Relaxed point defects in GaIn3Ge4Na4Se16 (P-4)

Each is one defect in a periodic cell, named by the atoms that it adds and removes. Nearby atoms may have rearranged, and its site needn't be the most stable one. Unless it was free, the lattice is the bulk crystal's, which may come from another functional.

Ge in place of one Na atom (Ga2Ge9In6Na7Se32, charge +1), relaxed in r2SCAN+rVV10:
56
Lattice="0 9.1465 -9.128 9.1465 0 -9.128 -9.1465 0 -9.128" pbc="T T T"
Se -0.282 6.957 -23.831
In 0.038 4.604 -22.793
Se 2.224 9.049 -21.59
Na -2.272 6.903 -20.698
Ge 2.283 6.96 -20.445
Se -0.3 2.238 -19.232
Se 0.268 6.876 -19.189
Se -4.82 7.042 -19.204
Se 4.227 6.969 -19.112
Ga 0.032 0.039 -18.252
In -4.426 4.636 -18.306
Ga -0.138 9.072 -18.288
Se 6.947 8.815 -17.357
Se 2.129 4.243 -17.322
Se -2.104 4.87 -17.209
Se -2.267 8.812 -17.225
Na -6.917 6.835 -16.299
Na 2.278 6.9 -16.236
Na -2.227 2.231 -15.966
Ge 2.235 2.316 -15.979
Ge 6.924 6.837 -16.05
Ge -2.245 6.836 -15.912
Se -4.924 2.369 -14.82
Se 4.908 6.751 -14.809
Se 4.241 2.413 -14.748
Se -4.312 6.788 -14.738
Se 0.329 2.163 -14.613
Se -0.263 6.929 -14.614
In 4.544 9.12 -13.799
In 4.53 0.041 -13.724
In 0.024 4.535 -13.612
Se -2.213 0.368 -12.858
Se 2.181 8.714 -12.803
Se 6.786 4.195 -12.717
Se -2.4 4.291 -12.652
Se -6.736 5.024 -12.672
Se 2.35 4.706 -12.376
Na -6.881 2.25 -11.496
Ge 6.916 2.202 -11.458
Ge -2.395 2.261 -11.471
Ge 2.337 6.861 -11.343
Na -2.272 6.896 -11.229
Ge 2.261 2.26 -10.675
Se -4.311 2.118 -10.121
Se -0.467 2.162 -10.053
Se 4.995 2.181 -10.041
Se 0.38 6.954 -10.014
In -4.595 4.518 -9.115
Se 2.171 0.417 -8.408
Se 2.195 4.157 -8.445
Se -6.909 0.372 -8.195
Se -2.155 4.866 -8.222
Ge 2.243 2.31 -6.947
Na -2.262 2.293 -6.823
Se 0.363 2.211 -5.554
Se -2.19 0.265 -3.648

Ge in place of one Na atom (Ga2Ge9In6Na7Se32, charge +2, atomic moments summing to 0.7 μB), relaxed in r2SCAN+rVV10:
56
Lattice="0 9.1465 -9.128 9.1465 0 -9.128 -9.1465 0 -9.128" pbc="T T T"
Se -0.276 6.962 -23.833
In 0.037 4.61 -22.785
Se 2.224 9.127 -21.554
Na -2.274 6.901 -20.756
Ge 2.279 7.003 -20.417
Se -0.383 2.248 -19.223
Se 0.25 6.893 -19.191
Se -4.803 7.021 -19.194
Se 4.222 6.996 -19.093
Ga 0.02 0.034 -18.265
In -4.407 4.641 -18.261
Ga -0.139 9.073 -18.269
Se 2.126 4.238 -17.374
Se 6.943 8.817 -17.356
Se -2.083 4.861 -17.187
Se -2.273 8.835 -17.214
Na -6.934 6.849 -16.334
Na 2.293 6.88 -16.25
Ge 6.928 6.836 -16.05
Ge 2.231 2.32 -16.017
Na -2.231 2.213 -15.917
Ge -2.239 6.845 -15.905
Se -4.931 2.368 -14.785
Se 4.228 2.422 -14.774
Se 4.914 6.744 -14.805
Se -4.327 6.79 -14.757
Se 0.336 2.158 -14.64
Se -0.244 6.941 -14.623
In 4.517 0.051 -13.757
In 4.547 9.107 -13.787
In 0.027 4.531 -13.654
Se -2.191 0.381 -12.891
Se 6.76 4.182 -12.759
Se 2.185 8.649 -12.788
Se -2.389 4.317 -12.672
Se -6.736 5.081 -12.664
Se 2.335 4.622 -12.341
Na -6.878 2.242 -11.464
Ge 6.879 2.19 -11.507
Ge -2.362 2.282 -11.52
Ge 2.344 6.812 -11.309
Na -2.278 6.892 -11.187
Ge 2.264 2.259 -10.634
Se -4.223 2.111 -10.101
Se -0.4 2.17 -10.082
Se 4.929 2.181 -10.059
Se 0.379 6.933 -10
In -4.586 4.53 -9.121
Se 2.202 4.115 -8.454
Se 2.176 0.426 -8.404
Se -6.91 0.385 -8.245
Se -2.153 4.864 -8.223
Ge 2.242 2.298 -6.91
Na -2.263 2.317 -6.768
Se 0.367 2.203 -5.517
Se -2.212 0.239 -3.66

Ge in place of one Ga atom (GaGe9In6Na8Se32, charge -1), relaxed in r2SCAN+rVV10:
56
Lattice="0 9.1465 -9.128 9.1465 0 -9.128 -9.1465 0 -9.128" pbc="T T T"
Se -0.349 6.922 -23.871
Se 2.194 8.724 -22.011
Na -2.308 6.923 -20.745
Ge 2.241 6.814 -20.617
Se 0.249 6.929 -19.335
Se 4.166 6.972 -19.273
Se -4.832 6.993 -19.24
Se -0.425 2.099 -18.919
Ge 0.001 0 -17.495
Se 6.442 8.609 -17.406
Se -2.205 8.831 -17.418
Se -2.155 4.865 -17.331
Se 2.223 4.335 -17.243
Na -2.303 2.132 -16.252
Na -6.84 7.012 -16.253
Ge -2.216 6.867 -16.09
Ge 2.388 2.337 -15.982
Ge 6.754 6.806 -15.978
Na 2.379 6.935 -16.002
Se -4.916 2.314 -14.864
Se -4.23 6.831 -14.86
Se -0.278 6.988 -14.758
Se 0.347 2.214 -14.743
Se 4.247 2.485 -14.508
Se 4.897 6.655 -14.504
In 0.001 4.608 -13.744
In 4.516 9.137 -13.726
Se -2.197 0.421 -12.887
Se 6.85 4.142 -12.561
Se -2.339 4.392 -12.629
Se -6.81 4.753 -12.629
Se 2.29 4.99 -12.555
Se 2.154 8.921 -12.647
Na 2.309 2.212 -11.593
Ge -2.247 2.329 -11.491
Ge 6.893 2.143 -11.274
Ge 2.253 6.996 -11.277
Na -6.973 2.209 -10.976
Na -2.175 6.93 -10.955
Se -0.256 2.217 -10.207
Se -4.171 2.168 -10.147
Se 4.836 2.151 -10.101
Se 0.429 7.045 -9.786
Ga -0.003 0 -9.256
In -4.576 4.57 -9.19
In 4.574 4.574 -9.154
Se 2.202 0.315 -8.297
Se -6.448 0.535 -8.283
Se 2.154 4.278 -8.203
Se -2.228 4.808 -8.113
Ge 2.216 2.276 -6.963
Na -2.378 2.21 -6.864
Se 0.279 2.152 -5.627
In -4.519 0.007 -4.593
In -0.003 4.531 -4.614
Se -2.157 0.214 -3.51

Ge in place of one In atom (Ga2Ge9In5Na8Se32, charge -1), relaxed in r2SCAN+rVV10:
56
Lattice="0 9.1465 -9.128 9.1465 0 -9.128 -9.1465 0 -9.128" pbc="T T T"
Ga -0.001 9.145 -27.278
Se -0.476 6.807 -23.815
In -0.045 4.494 -22.692
Se 2.171 8.736 -22.105
Na -2.33 6.996 -20.707
Ge 2.276 6.959 -20.538
Se 0.235 6.975 -19.33
Se -0.343 2.202 -19.099
Se -4.813 6.986 -19.135
Se 4.042 7.271 -19.063
Ga -0.001 9.145 -18.305
In -4.571 4.569 -18.16
Se 2.454 4.164 -17.573
Se -2.196 8.721 -17.342
Se -2.137 4.767 -17.209
Se 6.911 8.877 -17.225
Na 2.314 6.794 -16.454
Ge 2.403 2.348 -16.074
Ge 6.742 6.802 -16.075
Ge -2.117 6.787 -15.986
Na -2.26 2.252 -15.695
Na -6.887 6.887 -15.704
Se 4.383 2.376 -14.773
Se 4.764 6.77 -14.771
Se 0.474 2.346 -14.686
Se -5.039 2.387 -14.712
Se -4.11 6.755 -14.711
Se -0.144 6.963 -14.715
In -4.501 9.139 -13.745
In 0.041 4.655 -13.557
Se -2.174 0.412 -12.977
Se -2.359 4.286 -12.568
Se -6.793 4.863 -12.572
Se 2.196 8.905 -12.564
Se 6.746 4.203 -12.5
Se 2.398 4.943 -12.496
Na 2.329 2.149 -11.575
Ge -2.281 2.188 -11.407
Ge 6.816 2.197 -11.262
Ge 2.333 6.949 -11.256
Na -6.751 2.243 -10.99
Na -2.4 6.916 -10.993
Se -0.24 2.17 -10.2
Se 4.817 2.154 -10.009
Se 0.347 6.94 -9.963
Se -4.045 1.871 -9.933
Ge -4.572 4.574 -9.85
Se -2.452 4.985 -8.446
Se 2.194 0.419 -8.214
Se -6.915 0.272 -8.096
Se 2.138 4.373 -8.085
Na -2.314 2.35 -7.336
Ge 2.115 2.355 -6.86
Se 0.142 2.184 -5.589
In 4.497 0.006 -4.61
Se -2.199 0.242 -3.444

In in place of one Se atom (Ga2Ge8In7Na8Se31, charge +1), loosely relaxed in r2SCAN+rVV10:
56
Lattice="0 9.1465 -9.128 9.1465 0 -9.128 -9.1465 0 -9.128" pbc="T T T"
Se -0.279 6.964 -23.684
In -4.555 9.071 -22.662
Se 2.208 8.828 -22.002
Ge 2.441 6.927 -20.626
Na -2.347 6.928 -20.043
Se 0.444 6.834 -19.343
Se 4.39 7.107 -19.305
Se -0.524 2.319 -19.172
Se -5.036 6.875 -18.956
In 4.597 4.696 -18.339
Ga 0.056 8.993 -18.331
In -4.686 4.461 -17.993
Se 2.174 4.443 -17.359
Se -2.173 8.645 -17.449
Se -2.181 4.805 -17.238
Se 6.866 8.887 -17.194
Na -6.791 7.222 -16.234
Ge 2.255 2.432 -16.147
Ge -2.239 6.791 -15.976
Ge 6.962 6.879 -15.991
Na -2.237 2.269 -15.775
Na 2.246 6.818 -15.664
Se 4.386 2.314 -15.063
Se -4.252 6.8 -14.764
Se 0.465 2.216 -14.634
Se -4.992 2.25 -14.63
Se 4.991 6.697 -14.642
Se -0.4 6.99 -14.507
In -8.269 4.672 -14.437
In 6.455 4.097 -13.85
In 0.021 4.567 -13.633
Se -2.361 4.117 -12.693
Se -2.163 0.199 -12.606
Se -6.423 4.875 -12.647
Se 2.206 8.801 -12.588
Se 2.355 4.909 -12.53
Na -2.24 6.941 -11.733
Na 2.286 2.188 -11.407
Ge -2.256 2.191 -11.338
Ge 6.547 2.64 -11.296
Na -7.017 2.312 -11.187
Ge 2.201 6.874 -11.227
Se -0.273 2.132 -10.019
Se -4.214 2.21 -10.023
Se 0.189 6.97 -9.993
Se 4.685 2.09 -9.81
Ga 9 0.123 -9.193
Se -6.997 0.529 -8.413
Se -2.143 4.943 -8.198
Se 2.203 0.135 -8.118
Se 2.003 4.164 -7.824
Na -2.134 2.165 -7.452
Ge 2.14 2.012 -6.719
Se 0.166 2.174 -5.379
In -4.513 0.052 -4.618
Se -2.321 0.564 -3.448

In in place of one Se atom (Ga2Ge8In7Na8Se31, charge +3), relaxed in r2SCAN+rVV10:
56
Lattice="0 9.1465 -9.128 9.1465 0 -9.128 -9.1465 0 -9.128" pbc="T T T"
Se -0.374 6.913 -23.666
In -4.564 9.076 -22.738
Se 2.18 8.739 -22.085
Ge 2.431 6.875 -20.655
Na -2.202 7.045 -20.23
Se 0.469 6.835 -19.32
Se 4.345 7.092 -19.298
Se -0.556 2.325 -19.055
Se -4.846 6.945 -19.024
Ga 0.083 9.037 -18.378
Ga -0.018 0.068 -18.135
In -4.605 4.611 -17.85
Se -2.127 8.67 -17.462
Se 2.173 4.359 -17.414
Se -2.107 4.745 -17.163
Se 6.953 8.928 -17.134
Ge 2.349 2.453 -16.078
Na 2.2 6.884 -16.085
Na -6.841 7.202 -16.14
Ge -2.149 6.812 -16.005
Ge 6.929 6.821 -16.034
Na -2.187 2.251 -15.477
Se 4.493 2.355 -14.991
Se 4.857 6.747 -14.852
Se -4.182 6.778 -14.82
Se -5.012 2.267 -14.673
Se -0.281 7.059 -14.576
Se 0.581 2.265 -14.544
In -8.338 4.655 -14.418
In -4.57 9.133 -13.821
In 0.046 4.658 -13.679
In 5.256 4.43 -12.977
Se -2.143 0.271 -12.761
Se -2.342 4.172 -12.744
Se -6.423 4.846 -12.698
Se 2.219 8.793 -12.612
Se 2.353 4.898 -12.39
Na 2.028 2.108 -11.675
Ge -2.257 2.217 -11.412
Na -2.18 6.767 -11.399
Na -6.976 2.292 -11.284
Ge 2.326 6.942 -11.181
Ge 6.578 1.832 -10.931
Se -4.22 2.184 -10.108
Se -0.3 2.166 -10.066
Se 4.512 2.262 -10.044
Se 0.343 6.981 -9.894
In -4.551 4.652 -9.287
Se 2.265 0.274 -8.256
Se -6.888 0.535 -8.336
Se -2.127 4.963 -8.32
Se 2.041 4.233 -7.879
Na -2.086 2.239 -7.436
Ge 2.146 2.08 -6.782
Se 0.177 2.159 -5.444
Se -2.254 0.354 -3.512

In in place of one Se atom (Ga2Ge8In7Na8Se31, charge -1), relaxed in r2SCAN+rVV10:
56
Lattice="0 9.1465 -9.128 9.1465 0 -9.128 -9.1465 0 -9.128" pbc="T T T"
Se -0.506 6.994 -23.667
In -0.356 4.78 -21.879
Se 2.296 9.009 -21.744
Ge 2.413 7.015 -20.491
Na -2.097 7.099 -20.227
Se -0.187 2.104 -19.351
Se -4.793 6.878 -19.372
Se 0.473 7.005 -19.084
Se 4.285 7.023 -19.061
Ga -9.001 9.11 -18.361
In -4.565 4.53 -18.191
Se 7.017 8.692 -17.543
Se -2.1 4.964 -17.426
Se 2.193 4.157 -17.31
Se -2.236 8.837 -17.297
Na -2.2 2.212 -16.527
Na 2.182 6.898 -16.4
Ge 6.95 6.838 -16.077
Ge 2.294 2.18 -16.041
Ge -2.199 6.839 -16.002
Na -7.026 6.806 -15.553
Se 4.781 6.869 -15.068
Se 0.305 2.099 -14.759
Se 4.371 2.253 -14.844
Se -4.819 2.401 -14.793
Se -4.204 6.673 -14.779
Se -0.213 6.875 -14.719
In -0.031 4.469 -13.783
In -4.466 9.04 -13.652
In 5.336 4.571 -12.927
Se 2.229 8.717 -12.864
Se -2.166 0.306 -12.782
Se -6.731 5.184 -12.782
Se -2.372 4.261 -12.651
Se -2.159 9.136 -12.623
Se 2.302 4.693 -12.548
Na -6.893 2.382 -11.837
Ge 6.989 2.278 -11.746
Ge 2.354 6.823 -11.476
Ge -2.374 2.236 -11.441
Na -2.23 6.746 -11.075
Na 2.336 2.197 -10.798
Se -4.392 2.162 -10.231
Se 5.076 2.207 -10.065
Se 0.462 6.86 -10.101
Se -0.446 2.246 -10.047
In -4.568 4.535 -9.162
Ga -0.026 0.073 -9.068
Se -2.156 4.804 -8.18
Se -6.841 0.143 -8.107
Se 2.124 0.507 -8.079
Se 2.164 4.377 -8.099
Na -1.981 2.227 -6.821
Ge 2.18 2.464 -6.696
Se 0.386 2.471 -5.202
In 4.61 0.002 -4.69

In in place of one Se atom (Ga2Ge8In7Na8Se31, charge +2, atomic moments summing to 0.7 μB), relaxed in r2SCAN+rVV10:
56
Lattice="0 9.1465 -9.128 9.1465 0 -9.128 -9.1465 0 -9.128" pbc="T T T"
Se -0.377 6.887 -23.599
In -4.572 9.094 -22.728
Se 2.239 8.75 -22.046
Ge 2.449 6.873 -20.628
Na -2.199 7.012 -20.259
Se 0.467 6.828 -19.315
Se 4.36 7.074 -19.261
Se -0.479 2.331 -19.158
Se -4.847 6.876 -19.064
Ga 0.058 9.029 -18.379
Ga -0.078 0.133 -18.243
In -4.631 4.48 -17.99
Se -2.152 8.663 -17.477
Se 2.2 4.381 -17.345
Se -2.133 4.753 -17.232
Se 6.915 8.873 -17.18
Ge 2.319 2.434 -16.061
Na -6.848 7.234 -16.088
Ge -2.191 6.785 -16.035
Ge 6.964 6.822 -16.013
Na 2.193 6.911 -16.042
Na -2.189 2.228 -15.64
Se 4.46 2.337 -14.962
Se -4.21 6.773 -14.837
Se 4.878 6.752 -14.827
Se -4.995 2.264 -14.705
Se -0.318 7.02 -14.602
Se 0.543 2.231 -14.531
In -8.31 4.635 -14.409
In -0.017 4.622 -13.702
In -4.471 9.112 -13.739
In 5.109 4.406 -13.006
Se -2.159 0.286 -12.743
Se -2.385 4.196 -12.703
Se -6.411 4.84 -12.67
Se 2.208 8.786 -12.618
Se 2.272 4.861 -12.373
Na 2.162 2.073 -11.478
Ge -2.273 2.233 -11.394
Ge 6.658 2.407 -11.373
Na -2.158 6.858 -11.382
Na -6.987 2.299 -11.229
Ge 2.31 6.929 -11.188
Se -4.22 2.181 -10.068
Se -0.309 2.162 -10.06
Se 4.682 2.149 -10.008
Se 0.355 6.987 -9.87
In -4.532 4.645 -9.221
Se 2.245 0.272 -8.266
Se -6.93 0.53 -8.325
Se -2.107 4.918 -8.243
Se 2.028 4.244 -7.862
Na -2.091 2.187 -7.343
Ge 2.146 2.085 -6.797
Se 0.207 2.135 -5.415
Se -2.221 0.387 -3.495

Ge in place of one Ga atom (Ga3Ge17In12Na16Se64, charge +1), relaxed in r2SCAN+rVV10:
112
Lattice="9.1465 9.1465 -9.128 9.1465 -9.1465 -9.128 -9.1465 9.1465 -9.128" pbc="T T T"
Na 11.408 6.791 -24.878
Se 8.786 6.947 -23.675
In 9.104 4.533 -22.72
Se 6.931 9.493 -21.869
Se 6.723 4.224 -21.721
Se 11.504 4.876 -21.738
Ge 2.312 6.935 -20.494
Ge 6.844 11.408 -20.492
Na 6.874 6.898 -20.433
Na 2.267 11.368 -20.355
Na 11.418 2.272 -20.327
Se 4.812 2.117 -19.225
Se 14.083 2.127 -19.181
Se 8.754 2.222 -19.171
Se 9.481 6.93 -19.178
Se 4.254 6.988 -19.162
Se 4.894 11.319 -19.17
In 4.547 4.539 -18.289
Ga 0.001 9.147 -18.247
In 4.54 13.739 -18.232
Se 6.924 -0.36 -17.361
Se 11.37 0.361 -17.36
Se 2.124 4.211 -17.335
Se 11.312 4.255 -17.344
Se 6.963 4.893 -17.34
Se 6.929 8.813 -17.325
Se 2.214 9.538 -17.337
Se 2.115 13.468 -17.306
Se 16.148 -0.24 -17.239
Se 2.148 0.244 -17.242
Na 2.271 6.872 -16.181
Na 6.924 2.264 -16.15
Na 11.393 6.875 -16.06
Ge 2.221 2.303 -15.975
Ge 11.365 2.309 -16.018
Ge -2.196 6.793 -16.008
Ge 6.881 6.841 -16.015
Ge 2.196 11.498 -16.009
Ge -2.22 15.992 -15.976
Na -2.263 2.355 -15.731
Se 14.015 -2.312 -14.836
Se 4.276 2.315 -14.83
Se 4.873 6.792 -14.767
Se 4.217 11.582 -14.79
Se 4.957 -2.415 -14.729
Se 8.857 -2.162 -14.677
Se 9.435 2.164 -14.677
Se 13.332 2.418 -14.721
Se -0.266 6.961 -14.668
Se 0.265 11.334 -14.67
Se 8.796 6.926 -14.637
Se 0.364 2.203 -14.544
In 4.524 9.198 -13.797
In 9.181 -4.53 -13.668
In 4.603 -0.033 -13.722
In 13.69 0.032 -13.722
In 9.114 4.532 -13.668
In 0.047 4.617 -13.59
Se 6.938 9.519 -12.848
Se 11.565 -4.177 -12.665
Se 2.216 -0.347 -12.74
Se 11.321 -0.286 -12.712
Se 6.971 0.285 -12.711
Se 6.73 4.177 -12.666
Se 2.184 8.878 -12.714
Se -2.183 9.415 -12.712
Se 6.837 -4.863 -12.558
Se -2.355 4.27 -12.611
Se 2.427 4.924 -12.589
Se 11.458 4.863 -12.557
Na 6.791 6.885 -11.68
Ge 2.304 -2.262 -11.363
Ge 6.835 2.211 -11.366
Ge -6.844 6.919 -11.412
Ge 2.352 6.947 -11.374
Ge -2.352 11.348 -11.375
Ge 6.844 11.373 -11.413
Na 2.273 2.249 -11.305
Na 6.879 -2.223 -11.226
Na -2.274 6.873 -11.199
Se 8.906 -6.998 -10.154
Se 9.388 7.001 -10.153
Se 4.333 7.034 -10.094
Se 4.252 -2.172 -10.038
Se 9.507 -2.223 -10.03
Se -0.334 2.219 -10.05
Se 4.893 2.161 -10.035
Se 8.786 2.224 -10.03
Se 0.392 6.93 -10.044
Se -4.938 7.021 -10.049
In 4.601 4.61 -9.16
In 4.608 -4.593 -9.103
Ga 0.001 0.001 -9.123
Ga 0.001 9.149 -9.143
Se 7.032 -4.327 -8.172
Se 6.934 -0.393 -8.208
Se 2.22 0.334 -8.197
Se 2.184 4.252 -8.216
Se -2.164 4.89 -8.216
Se 7.024 4.937 -8.207
Na 6.873 2.276 -7.054
Na 2.22 6.881 -7.028
Na -2.248 2.271 -6.93
Ge 2.266 2.305 -6.887
Ge -2.218 6.838 -6.892
Se 4.928 -2.432 -5.665
Se 4.273 2.357 -5.636
Se 0.351 2.223 -5.51
In 4.624 -0.05 -4.668
Se 2.209 -0.374 -3.72
Na 2.354 2.262 -2.556
Ge 0.001 0.002 -0.003

Ge in place of one In atom (Ga4Ge17In11Na16Se64, charge +1), relaxed in r2SCAN+rVV10:
112
Lattice="9.1465 9.1465 -9.128 9.1465 -9.1465 -9.128 -9.1465 9.1465 -9.128" pbc="T T T"
Se 8.829 6.946 -23.8
In 9.148 4.576 -22.771
Se 6.997 9.466 -21.929
Se 6.767 4.234 -21.757
Se 11.529 4.918 -21.756
Na 2.27 2.267 -20.481
Ge 2.314 6.912 -20.523
Na 6.884 6.901 -20.49
Ge 6.922 11.346 -20.529
Se 4.902 11.391 -19.337
Se 4.889 2.148 -19.21
Se 14.02 2.144 -19.214
Se 8.816 2.227 -19.198
Se 9.478 6.922 -19.195
Se 4.273 7.006 -19.21
Ga 18.26 0.029 -18.257
In 4.613 4.58 -18.301
In 13.68 4.569 -18.304
Ga 0.036 9.12 -18.255
Ga 9.149 0.033 -18.227
Ga 9.145 9.116 -18.224
Se 16.039 -0.344 -17.353
Se 2.175 4.291 -17.368
Se 2.162 13.398 -17.358
Se 6.93 -0.321 -17.311
Se 11.377 0.337 -17.315
Se 11.284 4.266 -17.312
Se 7.01 4.879 -17.31
Se 6.918 8.81 -17.311
Se 2.256 9.489 -17.348
Se 2.138 0.373 -17.206
Na 15.981 2.258 -16.129
Na 2.312 6.891 -16.114
Na 2.251 16.002 -16.071
Na 6.894 2.282 -16.011
Ge 11.393 2.31 -16.001
Ge 2.269 2.395 -15.999
Ge 6.903 6.834 -15.999
Na 11.399 6.864 -16.014
Ge 2.243 11.454 -16.024
Se 4.896 -2.374 -14.781
Se 14.054 -2.384 -14.771
Se 13.403 2.387 -14.759
Se 4.894 6.76 -14.757
Se 4.24 11.533 -14.767
Se 4.235 2.422 -14.715
Se 0.319 11.351 -14.67
Se 8.829 -2.189 -14.635
Se 9.48 2.194 -14.629
Se 0.271 2.431 -14.649
Se -0.277 6.717 -14.646
Se 8.816 6.952 -14.627
In 4.564 0.001 -13.752
In 13.729 0.001 -13.758
In 4.568 9.147 -13.758
In 9.148 -4.57 -13.634
Ge -0.001 4.573 -13.638
In 9.149 4.573 -13.636
Se 2.182 -0.3 -12.757
Se 11.351 -0.313 -12.753
Se 6.949 0.306 -12.759
Se 2.151 8.825 -12.806
Se -2.183 9.452 -12.761
Se 6.945 9.46 -12.752
Se 6.756 -4.905 -12.637
Se 11.539 -4.24 -12.634
Se 6.772 4.226 -12.606
Se -2.146 4.285 -12.625
Se 2.145 4.859 -12.626
Se 11.526 4.92 -12.605
Na 6.877 -2.266 -11.352
Ge 2.295 -2.22 -11.389
Ge 6.838 2.212 -11.378
Na 11.373 2.257 -11.361
Ge -6.836 6.935 -11.378
Ge 2.222 6.946 -11.404
Na 6.919 6.889 -11.36
Ge -2.294 11.37 -11.391
Na 2.264 11.393 -11.369
Ge 6.834 11.383 -11.397
Na 2.278 2.197 -11.262
Na -2.285 6.955 -11.277
Se 4.241 6.904 -10.208
Se 8.802 -6.913 -10.073
Se 9.491 -2.23 -10.073
Se 4.258 -2.143 -10.08
Se 4.892 2.111 -10.051
Se -0.321 2.201 -10.021
Se 8.791 2.185 -10.035
Se 0.315 6.948 -10.027
Se -4.89 7.038 -10.049
Se 9.503 6.964 -10.038
In 4.564 4.534 -9.125
In -4.562 4.614 -9.124
Se 6.971 -4.287 -8.243
Se 2.218 0.324 -8.182
Se 2.145 4.256 -8.196
Se -2.145 4.891 -8.193
Se 6.985 4.894 -8.229
Se 7.011 -0.369 -8.076
Ge 6.875 -2.393 -6.873
Na -2.243 2.278 -6.904
Ge 2.23 2.301 -6.873
Na 6.895 2.293 -6.936
Ge -2.23 6.849 -6.874
Ge 6.905 6.839 -6.898
Na 2.243 6.871 -6.906
Se 4.909 -2.418 -5.589
Se 4.248 2.38 -5.65
Se 0.318 2.195 -5.506
In 4.581 0.003 -4.625
Se 2.197 -0.306 -3.632
